Relaxed structures: In0.1875Ga0.8125As0.625Sb0.375/GaAs0.4375Sb0.5625 on InP(001)

Each layer is strained to the substrate's lattice, and an alloy is one quasirandom cell.

A superlattice of the two layers (As26Ga43In5Sb22), relaxed in r2SCAN:
96
Lattice="8.3226 0 0 0 8.3226 0 0 0 35.5372" pbc="T T T"
Ga 0.008 4.091 0.825
Ga 4.145 4.17 0.827
In 8.297 0.07 0.891
In 4.186 8.291 0.924
As 2.1 4.15 2.219
As 6.212 4.151 2.234
As 2.078 8.309 2.428
As 6.242 8.315 2.502
Ga 2.166 2.119 3.653
Ga 6.129 2.136 3.725
Ga 2.084 6.181 3.687
Ga 6.232 6.17 3.75
Sb 0.021 2.175 5.128
As 0.033 6.124 5.062
As 4.122 6.217 5.117
As 4.111 2.096 5.151
Ga 4.075 4.17 6.52
Ga 4.084 8.307 6.527
Ga 0.11 4.276 6.64
In 0.093 8.192 6.646
As 2.13 4.199 8.035
Sb 6.218 4.208 8.038
As 2.22 8.285 8.153
Sb 6.124 8.282 8.176
Ga 2.119 2.125 9.424
Ga 2.199 6.191 9.536
Ga 6.239 2.136 9.595
Ga 6.106 6.185 9.72
Sb 0.056 2.164 11.065
Sb 4.131 2.19 11.092
As 4.106 6.123 11.1
Sb 0.032 6.17 11.065
In 4.128 8.221 12.633
Ga 0.018 4.176 12.747
Ga 4.136 4.26 12.686
In 0.027 0.002 12.772
As 2.107 4.203 14.124
As 6.21 4.203 14.103
As 6.191 8.297 14.225
As 2.129 8.296 14.291
Ga 2.183 2.126 15.496
Ga 6.131 2.101 15.478
Ga 2.098 6.211 15.612
Ga 6.222 6.24 15.591
Sb 8.317 2.099 16.929
As 4.157 2.092 16.951
As 4.16 6.235 17.002
As 0 6.255 16.951
Ga 4.174 4.141 18.337
Ga 4.093 0.022 18.376
Ga 8.301 4.274 18.372
Ga 0.067 8.245 18.411
As 2.079 0.009 19.84
Sb 6.242 0.001 19.924
Sb 2.079 4.165 19.874
Sb 6.238 4.16 19.947
Ga 2.011 1.989 21.349
Ga 2.098 6.351 21.298
Ga 6.348 2.072 21.525
Ga 6.212 6.248 21.489
As 0.078 2.059 22.896
Sb 4.117 2.061 22.934
Sb 0.059 6.257 22.925
Sb 4.087 6.262 22.979
Ga 0.1 0.109 24.397
Ga 0.113 4.047 24.38
Ga 4.05 0.014 24.537
Ga 4.035 4.148 24.509
As 2.033 0.033 25.921
Sb 6.275 0.036 25.908
As 2.035 4.126 25.927
Sb 6.272 4.127 25.92
Ga 2.064 2.072 27.347
Ga 1.984 6.248 27.256
Ga 6.362 6.263 27.431
Ga 6.241 2.06 27.527
As 4.101 2.048 28.802
As 0.047 2.058 28.796
As 0.066 6.269 28.801
Sb 4.12 6.264 28.814
Ga 0.039 4.156 30.1
Ga 0.103 0.014 30.227
Ga 4.128 4.04 30.216
Ga 4.04 0.112 30.339
Sb 2.039 4.131 31.745
Sb 6.284 4.109 31.673
Sb 6.274 0.043 31.753
As 2.029 0.055 31.79
Ga 6.248 6.206 33.203
Ga 2.057 6.327 33.166
Ga 1.962 2.027 33.314
Ga 6.379 2.11 33.358
Sb 4.147 6.184 34.717
As 0.013 2.147 34.837
Sb 4.164 2.123 34.763
Sb 8.319 6.183 34.771
